Relaxed structures from a DFT study of interstitial O near the interface of amorphous Al2O3 on amorphous InGaZnO4

They can include metastable forms and reference structures, such as a clean host or a free molecule. Learned potentials proposed many of the starting structures, and made any amorphous part.

A periodic cell (Al52Ga20In20O159Zn20, charge -1, net moment 1 μB), relaxed in r2SCAN:
271
Lattice="11 0 0 0 11 0 0 0 25.6374" pbc="T T T"
O 7.572 9.449 0.249
Ga 8.304 3.726 0.343
O 0.281 9.892 0.265
In 2.555 3.903 0.506
Zn 6.949 0.226 0.724
Zn 3.579 0.479 0.708
O 5.681 7.149 0.676
Ga 5.67 5.254 1.109
O 8.925 5.326 1.094
In 3.545 7.461 1.128
O 1.374 7.693 1.133
In 9.412 9.057 1.086
O 5.86 3.196 1.205
In 10.925 6.117 1.159
O 3.816 5.336 1.343
O 3.129 2.153 1.645
O 9.13 2.639 1.608
O 3.334 9.758 1.627
Zn 0.036 2.847 1.74
O 0.416 0.917 1.781
Zn 1.454 9.595 1.889
O 0.945 4.486 2.128
O 5.785 0.26 2.351
O 9.657 7.501 2.55
O 8.788 10.572 2.475
Ga 5.759 2.088 2.612
O 6.322 5.509 2.895
Zn 8.384 5.805 2.96
Ga 10.368 0.241 3.13
O 4.237 7.628 3.143
Ga 2.82 1.958 3.438
Zn 8.825 2.828 3.503
In 4.253 9.824 3.53
O 0.399 9.672 3.554
O 1.122 6.694 3.671
O 7.145 2.037 3.831
O 4.551 2.646 3.93
Ga 1.338 4.813 3.943
Zn 4.892 4.662 4.027
Ga 10.766 7.885 4.002
O 1.456 2.889 4.127
O 2.904 0.312 4.198
O 9.227 4.528 4.207
In 7.355 10.901 4.159
In 5.977 7.267 4.322
Zn 2.867 7.073 4.425
O 6.04 9.33 4.424
O 10.046 1.406 4.51
O 3.133 5.111 4.737
O 7.869 6.846 4.996
Zn 1.607 10.141 5.112
O 3.002 8.825 5.201
O 6.117 4.22 5.536
O 8.75 10.044 5.499
Ga 5.614 2.425 5.572
Zn 0.149 2.84 5.604
O 0.641 4.792 5.688
O 10.605 7.934 5.794
O 6.411 0.832 5.921
In 8.256 4.924 5.966
O 4.986 6.822 6.175
In 9.772 0.522 6.522
In 8.613 8.198 6.548
O 4.098 2.454 6.715
In 2.581 4.235 6.707
Zn 0.164 6.332 6.838
O 0.767 10.695 6.758
O 9.68 2.667 6.995
In 3.871 8.313 7.065
Zn 2.785 0.964 7.175
O 1.471 2.457 7.18
Zn 5.644 5.367 7.336
O 9.226 6.293 7.433
O 4.074 10.412 7.469
O 1.789 7.79 7.623
In 6.302 10.818 7.701
O 7.355 4.341 7.768
O 6.98 8.815 7.765
O 8.423 0.395 8.146
Ga 0.879 9.342 8.055
O 1.2 5.17 8.183
O 4.051 4.57 8.252
In 8.11 2.534 8.526
Ga 4.472 2.712 8.632
O 6.113 1.824 8.654
In 0.155 3.347 8.684
O 10.142 9.095 8.698
Zn 8.287 5.553 9.054
Zn 1.957 6.708 9.225
O 4.191 8.263 9.203
O 3.442 1.244 9.314
O 6.017 6.096 9.255
O 1.897 10.041 9.423
Ga 3.784 10.142 9.408
O 10.83 1.399 9.536
O 9.326 3.904 9.687
In 6.311 8.162 9.657
Zn 1.59 0.904 9.931
O 5.673 10.349 9.881
In 9.451 10.958 9.968
Ga 4.657 5.236 10.194
Ga 9.93 7.944 10.175
O 1.654 3.737 10.261
O 8.251 7.163 10.253
O 4.697 3.387 10.439
O 0.332 6.85 10.445
Zn 6.221 1.154 10.555
O 8.104 1.483 10.598
O 3.051 6.197 10.771
O 9.797 9.426 11.338
Ga 3.628 2.376 11.592
In 1.052 5.298 11.611
O 2.09 1.421 11.705
In 9.149 2.909 11.7
Ga 4.146 7.515 11.821
O 3.387 9.353 11.812
O 5.351 5.934 11.899
Zn 7.476 6.338 11.955
O 5.88 8.443 11.969
O 5.133 1.223 12.16
O 10.895 3.74 12.356
O 8.155 4.636 12.408
Zn 5.051 10.29 12.376
O 10.074 1.156 12.797
Ga 0.908 1.24 13.078
O 3.91 3.277 13.141
Ga 9.806 8.965 13.12
O 8.308 7.804 13.194
Ga 2.284 9.086 13.298
Zn 4.361 5.109 13.42
O 0.552 8.215 13.418
O 3.324 7.277 13.463
O 7.56 2.304 13.661
Ga 5.608 2.422 13.679
O 0.897 5.513 13.721
Ga 6.683 8.442 13.754
O 1.518 10.711 13.907
O 6.234 10.207 14.025
Al 7.829 4.14 14.069
Al 0.119 3.964 14.158
O 6.008 4.213 14.274
O 1.072 2.502 14.356
O 9.524 9.998 14.593
In 9.16 1.175 14.724
Al 0.696 6.953 14.678
O 9.456 3.658 14.854
O 7.683 5.66 15.076
O 3.139 9.21 15.056
O 5.778 7.582 15.194
O 5.27 1.551 15.34
Al 3.706 7.5 15.329
O 4.143 5.705 15.395
Al 6.137 0.01 15.595
O 10.24 7.237 15.623
Al 1.976 10.421 15.646
Al 5.923 5.522 15.658
O 2.017 6.813 15.791
O 3.068 3.417 15.946
Al 9.874 9.003 16.025
Al 1.436 2.505 16.123
O 0.655 4.269 16.082
Al 2.483 5.072 16.122
O 7.773 0.402 16.171
Al 8.68 6.545 16.211
O 2.275 0.975 16.327
O 8.242 8.322 16.409
O 0.511 9.647 16.389
O 10.576 1.865 16.53
Al 4.593 2.78 16.494
Al 9.847 3.547 16.721
O 5.552 9.78 16.741
O 5.759 4.1 16.869
Al 6.528 8.213 16.893
O 8.105 2.82 17.283
O 9.008 5.125 17.258
O 6.787 6.382 17.337
O 4.025 7.675 17.311
Al 7.313 4.349 17.657
O 2.771 10.142 17.713
Al 7.904 1.15 17.777
O 2.523 5.224 17.893
Al 4.256 9.324 17.859
O 4.317 1.894 17.969
O 1.575 2.574 18.09
Al 1.021 9.568 18.105
Al 2.651 1.029 18.175
Al 2.785 6.887 18.35
O 10.361 3.502 18.547
Al 10.908 1.77 18.626
O 1.414 7.937 18.595
O 10.243 9.092 18.616
O 6.507 0.517 18.666
O 9.335 0.786 18.749
Al 1.179 4.295 18.691
O 6.719 8.499 18.695
O 0.906 0.198 18.844
O 0.148 5.742 18.951
Al 7.224 6.798 19.144
Al 9.484 5.043 19.239
O 8.965 6.846 19.334
Al 10.73 7.438 19.312
O 7.5 4.741 19.368
Al 5.14 1.497 19.509
O 4.568 9.346 19.659
Al 9.5 10.294 19.679
Al 6.398 9.958 19.807
O 3.349 0.876 19.929
O 3.488 6.731 19.973
O 1.907 4.222 20.382
O 5.975 6.386 20.352
O 0.463 1.905 20.46
O 6.014 2.792 20.477
O 8.01 10.144 20.524
Al 0.991 0.198 20.741
Al 6.184 4.62 20.802
Al 4.864 7.753 20.766
O 5.593 0.342 20.905
O 2.073 9.746 20.874
O 9.783 4.707 20.971
O 0.117 7.477 21.045
Al 3.766 10.454 20.978
Al 2.973 5.464 21.082
O 10.452 10.385 21.117
Al 1.31 2.977 21.506
O 6.219 8.763 21.478
O 4.403 4.561 21.652
Al 6.617 1.649 21.848
Al 0.068 5.774 21.843
Al 1.676 8.167 21.804
O 3.63 8.241 22.033
O 1.843 6.269 22.176
Al 7.607 9.601 22.157
O 8.282 2.326 22.279
O 7.204 4.844 22.324
Al 8.892 4.187 22.421
O 2.71 2.447 22.53
O 1.022 0.471 22.557
O 0.437 3.951 22.661
O 3.885 10.921 22.784
Al 4.162 3.362 22.94
Al 10.625 10.241 22.902
O 7.002 0.083 23.03
O 9.072 9.062 23.013
O 9.786 5.928 23.111
O 5.627 2.388 23.15
Al 2.49 0.845 23.342
O 0.785 8.859 23.302
O 5.03 6.416 23.606
Al 6.58 5.731 23.738
Al 4.151 7.886 23.664
Al 9.272 7.447 23.788
Al 5.367 10.806 23.768
Al 8.72 1.71 23.904
O 10.017 0.521 24.213
O 9.327 3.522 24.233
O 7.576 7.141 24.223
O 5.369 9.099 24.273
Al 0.113 3.9 24.361
O 4.068 3.461 24.706
O 2.835 8.019 24.792
O 2.163 0.501 24.997
Al 5.724 2.63 25.05
Al 1.051 8.38 25.037
O 6.681 4.567 25.11
O 5.21 0.79 25.245
O 7.514 1.93 25.208
O 0.993 5.145 25.199
O 10.262 7.653 25.243
Al 6.552 8.191 25.24
O 0.618 2.555 25.386
Al 0.461 0.721 25.549

A periodic cell (Al52Ga20In20O159Zn20), relaxed in r2SCAN:
271
Lattice="11 0 0 0 11 0 0 0 25.6374" pbc="T T T"
O 7.599 9.501 0.246
Ga 8.289 3.753 0.322
O 0.294 9.939 0.27
In 2.581 3.966 0.486
Zn 6.908 0.262 0.631
Zn 3.599 0.533 0.674
O 5.721 7.199 0.663
Ga 5.709 5.313 1.087
O 8.974 5.332 1.08
In 10.949 6.159 1.135
In 3.586 7.519 1.094
O 1.4 7.727 1.132
In 9.429 9.109 1.105
O 5.907 3.241 1.184
O 3.854 5.394 1.326
O 3.109 2.219 1.593
O 9.066 2.66 1.616
O 3.373 9.78 1.55
Zn 10.97 2.907 1.658
O 0.421 0.992 1.767
Zn 1.505 9.646 1.859
O 5.722 0.308 2.215
O 0.913 4.499 2.164
O 9.691 7.521 2.548
Ga 5.816 2.094 2.564
O 8.853 10.541 2.598
O 6.418 5.565 2.875
Zn 8.476 5.786 2.948
Ga 10.432 0.3 3.146
O 4.343 7.721 3.104
Ga 2.872 2.017 3.383
In 4.389 9.908 3.409
Zn 8.828 2.817 3.521
O 0.472 9.722 3.529
O 1.158 6.75 3.721
O 7.142 1.989 3.862
O 4.612 2.68 3.867
Ga 1.374 4.894 3.934
O 2.955 0.334 4.049
Zn 5.01 4.689 3.983
Ga 10.802 7.967 3.971
O 1.667 3.007 4.299
O 9.302 4.51 4.251
In 6.097 7.341 4.278
Zn 2.959 7.15 4.355
O 6.151 9.412 4.381
In 7.555 10.92 4.351
O 10.068 1.458 4.508
O 3.226 5.195 4.561
O 7.963 6.906 5.048
Zn 1.709 10.21 5.032
O 3.095 8.883 5.187
Ga 5.713 2.361 5.486
Zn 0.049 2.865 5.537
O 6.172 4.178 5.524
O 8.893 10.122 5.743
O 0.788 4.84 5.821
O 10.684 8.058 5.766
O 6.532 0.831 6.045
In 8.248 4.968 5.961
O 5.122 6.847 6.116
In 2.729 3.954 6.279
O 4.101 2.275 6.533
Zn 0.257 6.449 6.687
In 8.72 8.223 6.671
O 0.961 10.654 6.763
In 9.909 0.459 6.941
O 1.39 2.449 7.034
O 9.626 2.593 7.046
In 4.017 8.357 6.969
Zn 2.707 0.894 7.23
Zn 5.626 5.394 7.357
O 9.392 6.228 7.406
O 1.821 7.545 7.561
O 4.069 10.41 7.657
O 7.382 4.394 7.787
O 6.98 8.797 7.812
In 6.271 10.825 7.843
O 3.929 4.554 7.905
Ga 0.902 9.149 7.865
O 8.334 0.364 8.408
Ga 4.39 2.804 8.415
O 10.159 8.901 8.442
In 7.995 2.536 8.546
O 5.972 1.872 8.634
In 0.132 3.059 8.623
Zn 8.465 5.484 9.036
O 10.84 0.998 9.15
O 3.083 1.627 9.147
O 4.274 8.118 9.056
O 6.027 6.001 9.325
Zn 2.259 7.114 9.388
O 1.91 9.703 9.382
Ga 3.796 9.84 9.593
O 9.411 3.809 9.684
In 6.382 8.056 9.66
O 1.5 4.019 9.815
Zn 1.525 0.498 9.92
Ga 9.985 7.924 10.022
O 5.583 10.375 10.017
O 8.333 7.06 10.232
In 9.307 0.171 10.349
O 4.563 3.418 10.33
O 0.432 6.847 10.277
Ga 4.794 5.237 10.431
Zn 5.875 1.497 10.572
O 7.843 1.713 10.642
Ga 2.751 2.915 10.718
O 3.296 6.349 10.736
O 9.73 9.331 11.221
O 2.043 1.415 11.509
In 0.863 5.22 11.504
In 9.105 2.929 11.74
O 3.488 9.362 11.655
Ga 4.272 7.436 11.95
Zn 7.591 6.356 12.028
O 5.969 8.366 11.988
O 2.69 4.271 12.111
O 5.429 5.83 12.13
O 10.082 0.919 12.242
Zn 5.219 10.287 12.223
O 5.207 1.201 12.315
O 10.991 3.458 12.347
O 8.205 4.638 12.484
Ga 0.827 1.296 12.837
Ga 9.84 8.983 13.035
Ga 2.338 9.151 13.195
O 8.361 7.793 13.255
O 0.579 8.293 13.321
O 2.692 3.818 13.537
Zn 4.401 4.777 13.519
O 0.317 5.608 13.522
O 3.284 7.442 13.452
Ga 6.032 1.971 13.711
O 7.918 2.163 13.731
O 1.54 10.78 13.724
Ga 6.735 8.436 13.822
O 5.971 3.771 14.037
Al 0.071 3.943 14.132
Al 7.782 4.091 14.11
O 6.34 10.203 14.065
O 0.487 2.145 14.432
Al 0.623 6.968 14.521
O 9.562 10.026 14.525
In 9.427 1.137 14.857
O 9.411 3.814 14.938
O 7.467 5.628 15.056
O 3.077 9.275 15.051
O 5.755 7.637 15.246
O 4.154 5.727 15.337
Al 3.613 7.543 15.292
O 5.414 1.453 15.416
Al 1.887 10.489 15.485
O 1.964 6.733 15.587
O 10.236 7.287 15.56
Al 6.26 10.925 15.685
O 3.088 3.344 15.874
O 0.745 4.228 15.88
Al 5.835 5.761 15.865
Al 2.486 5.024 15.992
Al 8.692 6.521 16.022
Al 9.85 9.024 15.999
Al 1.376 2.49 16.109
O 7.903 0.328 16.252
O 2.211 0.973 16.289
O 8.213 8.281 16.326
O 0.47 9.733 16.333
Al 4.639 2.757 16.425
O 10.505 1.911 16.664
Al 9.728 3.573 16.75
O 5.742 4.146 16.789
O 5.559 9.762 16.796
Al 6.554 8.25 16.952
O 8.929 5.197 17.211
O 3.914 7.7 17.248
O 8.041 2.853 17.301
O 6.646 6.428 17.404
Al 7.26 4.391 17.661
Al 7.908 1.176 17.814
O 2.477 5.247 17.779
Al 4.199 9.332 17.841
O 2.759 10.209 17.77
O 4.306 1.933 17.931
Al 2.639 1.064 18.15
O 1.555 2.621 18.053
Al 1.008 9.64 18.052
Al 2.718 6.895 18.312
O 10.338 3.586 18.524
O 1.373 7.988 18.515
O 6.486 0.549 18.649
Al 10.88 1.829 18.641
O 10.207 9.15 18.561
Al 1.181 4.339 18.67
O 6.779 8.539 18.723
O 0.869 0.251 18.829
O 9.308 0.871 18.828
O 0.149 5.797 18.919
Al 9.482 5.109 19.242
Al 7.225 6.832 19.182
O 8.965 6.888 19.346
Al 10.72 7.498 19.277
O 7.486 4.799 19.362
Al 5.121 1.541 19.482
O 4.572 9.365 19.634
Al 9.493 10.337 19.675
Al 6.393 9.999 19.804
O 3.333 0.937 19.911
O 3.461 6.763 19.92
O 1.914 4.267 20.349
O 0.461 1.962 20.447
O 6.006 2.837 20.444
O 5.954 6.429 20.363
O 8.004 10.193 20.523
Al 0.986 0.242 20.718
Al 4.846 7.799 20.745
Al 6.164 4.661 20.803
O 5.576 0.386 20.883
O 2.075 9.789 20.852
Al 3.758 10.507 20.941
O 9.786 4.755 20.962
O 0.126 7.526 21.01
Al 2.966 5.515 21.062
O 10.459 10.409 21.101
Al 1.32 3.026 21.488
O 6.205 8.811 21.473
O 4.394 4.612 21.634
Al 6.615 1.694 21.818
Al 0.068 5.828 21.828
Al 1.674 8.214 21.787
O 3.62 8.255 22.013
Al 7.605 9.638 22.148
O 8.285 2.368 22.248
O 1.837 6.311 22.158
O 7.208 4.89 22.308
Al 8.888 4.221 22.402
O 1.018 0.516 22.535
O 2.714 2.491 22.515
O 0.452 4.004 22.642
O 3.872 10.949 22.752
Al 4.161 3.413 22.921
Al 10.626 10.282 22.885
O 6.997 0.13 23.004
O 9.074 9.108 23.003
O 5.635 2.454 23.113
O 9.806 5.98 23.109
Al 2.487 0.885 23.318
O 0.783 8.899 23.292
O 5.039 6.456 23.606
Al 4.159 7.925 23.644
Al 6.595 5.786 23.719
Al 5.358 10.84 23.719
Al 9.29 7.499 23.782
Al 8.727 1.748 23.87
O 10.019 0.557 24.197
O 9.326 3.564 24.206
O 7.592 7.193 24.206
Al 0.112 3.95 24.336
O 5.378 9.143 24.259
O 4.083 3.52 24.686
O 2.84 8.057 24.769
O 2.164 0.553 24.976
Al 5.732 2.681 25.011
Al 1.062 8.427 25.028
O 6.701 4.623 25.093
O 5.199 0.85 25.175
O 7.515 1.97 25.167
O 1.015 5.172 25.201
O 10.274 7.702 25.246
Al 6.576 8.246 25.221
O 0.589 2.599 25.363
Al 0.466 0.766 25.531

A periodic cell (Al52Ga20In20O159Zn20), relaxed in r2SCAN:
271
Lattice="11 0 0 0 11 0 0 0 25.6374" pbc="T T T"
O 7.565 9.461 0.24
Ga 8.312 3.733 0.337
O 0.277 9.903 0.262
In 2.565 3.918 0.513
Zn 6.961 0.238 0.738
Zn 3.573 0.505 0.711
O 5.699 7.158 0.693
Ga 5.678 5.263 1.111
O 8.947 5.319 1.116
In 3.561 7.476 1.108
In 9.404 9.07 1.062
O 5.847 3.207 1.206
In 10.937 6.127 1.183
O 1.382 7.705 1.153
O 3.824 5.351 1.354
O 9.122 2.644 1.618
O 3.32 9.786 1.633
O 3.11 2.17 1.67
Zn 0.024 2.878 1.711
O 0.411 0.944 1.773
Zn 1.442 9.617 1.878
O 0.946 4.491 2.172
O 5.771 0.27 2.374
O 8.746 10.598 2.448
O 9.614 7.526 2.544
Ga 5.727 2.106 2.611
O 6.333 5.513 2.909
Zn 8.399 5.801 2.967
Ga 10.324 0.281 3.086
O 4.237 7.647 3.127
Ga 2.785 1.993 3.459
Zn 8.794 2.855 3.497
O 0.35 9.705 3.522
In 4.217 9.849 3.533
O 1.023 6.69 3.713
O 7.118 2.064 3.829
O 4.526 2.673 3.934
Zn 4.881 4.686 4.032
Ga 1.304 4.832 4.001
Ga 10.7 7.939 3.99
In 7.3 10.916 4.127
O 2.877 0.351 4.233
O 1.454 2.934 4.219
O 9.28 4.525 4.248
Zn 2.818 7.08 4.319
In 5.978 7.285 4.298
O 10.024 1.419 4.499
O 5.98 9.351 4.478
O 3.119 5.144 4.734
O 7.862 6.848 5.003
O 2.911 8.824 5.129
Zn 1.542 10.171 5.068
O 8.658 10.042 5.487
Ga 5.575 2.435 5.566
Zn 0.084 2.891 5.603
O 6.103 4.221 5.554
O 0.703 4.859 5.847
O 10.556 8.055 5.782
O 6.417 0.871 5.931
In 8.231 4.934 5.966
O 4.998 6.811 6.155
In 9.693 0.514 6.466
In 8.573 8.201 6.562
O 4.038 2.423 6.693
In 2.615 4.229 6.721
O 0.736 10.747 6.739
Zn 0.176 6.467 6.808
In 3.813 8.285 6.945
O 9.605 2.645 6.975
Zn 2.708 0.946 7.108
O 1.412 2.503 7.183
Zn 5.632 5.378 7.355
O 9.274 6.285 7.42
O 4.055 10.356 7.373
O 1.676 7.755 7.54
In 6.259 10.775 7.647
O 7.348 4.379 7.79
O 6.947 8.782 7.782
Ga 0.784 9.333 7.967
O 8.364 0.409 8.124
O 4.091 4.506 8.248
In 7.982 2.525 8.527
O 1.471 5.268 8.473
Ga 4.38 2.646 8.642
In 0.001 3.118 8.628
O 10.055 9.104 8.64
O 6.024 1.778 8.695
Zn 8.353 5.537 9.047
O 4.042 8.191 9.099
O 3.328 1.135 9.167
O 5.937 6.081 9.295
Zn 2.162 7.108 9.349
Ga 3.735 10.106 9.288
O 1.845 9.902 9.384
O 10.834 1.289 9.604
O 1.422 4.306 9.628
O 9.287 3.831 9.668
In 6.233 8.118 9.651
O 5.598 10.266 9.817
In 9.36 10.925 9.941
Zn 1.58 0.735 9.993
Ga 9.899 7.964 10.143
Ga 4.601 5.186 10.229
O 8.248 7.123 10.226
O 0.402 7.028 10.424
O 4.479 3.332 10.454
Zn 6.199 1.031 10.558
O 8.063 1.464 10.603
O 3.054 6.191 10.861
O 9.756 9.429 11.319
In 0.991 5.387 11.517
O 2.086 1.455 11.676
In 9.172 2.87 11.718
Ga 3.674 2.292 11.751
O 3.388 9.293 11.835
O 5.361 5.853 11.937
Zn 7.479 6.316 11.95
Ga 4.18 7.447 11.924
O 5.888 8.392 11.974
O 5.168 1.154 12.187
O 0.011 3.703 12.227
O 8.221 4.632 12.397
Zn 5.014 10.225 12.45
O 10.099 1.171 12.813
Ga 0.931 1.232 13.081
Ga 9.816 8.957 13.105
O 8.328 7.788 13.171
O 3.993 3.205 13.256
Ga 2.287 9.063 13.325
O 0.558 8.22 13.425
Zn 4.399 5.056 13.491
O 3.33 7.244 13.522
O 0.834 5.546 13.646
O 7.623 2.3 13.66
Ga 5.704 2.396 13.738
Ga 6.723 8.417 13.781
O 1.558 10.717 13.908
O 6.249 10.178 14.04
Al 0.162 3.966 14.079
Al 7.885 4.164 14.069
O 1.14 2.528 14.315
O 6.074 4.201 14.306
O 9.54 9.992 14.575
Al 0.698 6.939 14.678
In 9.207 1.166 14.758
O 9.515 3.686 14.806
O 7.721 5.685 15.066
O 3.15 9.197 15.069
O 5.798 7.575 15.207
O 5.325 1.532 15.378
O 4.181 5.69 15.429
Al 3.719 7.483 15.361
O 10.259 7.244 15.638
Al 6.171 10.982 15.619
Al 5.968 5.526 15.69
Al 2.001 10.418 15.665
O 2.026 6.781 15.78
O 3.102 3.411 15.96
Al 9.889 9.008 16.018
Al 1.464 2.51 16.101
O 0.694 4.27 16.059
Al 2.507 5.059 16.145
O 7.81 0.367 16.182
Al 8.702 6.551 16.226
O 2.298 0.981 16.322
O 8.256 8.331 16.402
O 0.518 9.66 16.39
O 10.598 1.868 16.465
Al 4.623 2.773 16.514
Al 9.896 3.559 16.69
O 5.565 9.766 16.757
O 5.793 4.09 16.89
Al 6.551 8.212 16.908
O 8.143 2.801 17.249
O 9.03 5.114 17.248
O 6.815 6.383 17.334
O 4.026 7.668 17.319
Al 7.352 4.315 17.665
O 2.778 10.14 17.701
Al 7.928 1.142 17.778
O 2.544 5.218 17.91
Al 4.26 9.317 17.866
O 4.329 1.889 17.982
O 1.584 2.569 18.086
Al 1.026 9.568 18.108
Al 2.664 1.029 18.178
Al 2.795 6.881 18.368
O 10.38 3.496 18.532
O 1.425 7.936 18.593
O 10.257 9.092 18.623
O 6.527 0.519 18.669
O 9.362 0.789 18.748
Al 10.931 1.773 18.657
Al 1.201 4.288 18.703
O 6.743 8.492 18.705
O 0.925 0.199 18.849
O 0.169 5.735 18.958
Al 7.244 6.788 19.147
Al 9.506 5.035 19.241
O 8.985 6.835 19.323
Al 10.745 7.434 19.313
O 7.525 4.726 19.37
Al 5.152 1.492 19.518
O 4.583 9.341 19.66
Al 9.514 10.295 19.684
Al 6.415 9.956 19.81
O 3.359 0.867 19.936
O 3.503 6.73 19.984
O 1.925 4.219 20.392
O 5.992 6.378 20.35
O 0.479 1.907 20.47
O 6.022 2.79 20.484
O 8.024 10.152 20.53
Al 1.011 0.196 20.747
Al 6.196 4.615 20.806
Al 4.883 7.75 20.769
O 5.606 0.337 20.91
O 2.085 9.742 20.879
O 9.799 4.701 20.974
O 0.127 7.474 21.047
Al 3.78 10.446 20.986
Al 2.987 5.464 21.094
O 10.468 10.388 21.12
Al 1.325 2.979 21.518
O 6.237 8.759 21.481
O 4.418 4.566 21.666
Al 0.082 5.774 21.845
Al 1.686 8.166 21.807
Al 6.625 1.649 21.854
O 3.647 8.246 22.033
O 1.856 6.272 22.184
Al 7.619 9.605 22.163
O 8.289 2.329 22.282
O 7.214 4.846 22.329
Al 8.899 4.187 22.421
O 2.723 2.447 22.538
O 1.035 0.47 22.564
O 0.456 3.96 22.67
O 3.897 10.921 22.793
Al 4.172 3.364 22.947
Al 10.636 10.242 22.903
O 7.013 0.087 23.04
O 9.084 9.066 23.02
O 9.802 5.927 23.117
O 5.635 2.386 23.16
Al 2.502 0.846 23.346
O 0.792 8.858 23.306
O 5.042 6.425 23.632
Al 6.593 5.736 23.741
Al 4.157 7.893 23.665
Al 9.286 7.448 23.787
Al 5.377 10.811 23.78
Al 8.721 1.711 23.905
O 10.024 0.53 24.215
O 9.333 3.528 24.238
O 7.59 7.144 24.227
O 5.369 9.104 24.281
Al 0.117 3.922 24.364
O 4.074 3.466 24.715
O 2.838 8.025 24.794
O 2.166 0.515 25.003
Al 1.053 8.383 25.041
Al 5.729 2.632 25.054
O 6.695 4.578 25.122
O 7.519 1.938 25.216
O 1 5.154 25.224
Al 6.556 8.192 25.235
O 5.216 0.795 25.262
O 10.273 7.652 25.25
O 0.62 2.573 25.386
Al 0.46 0.737 25.538
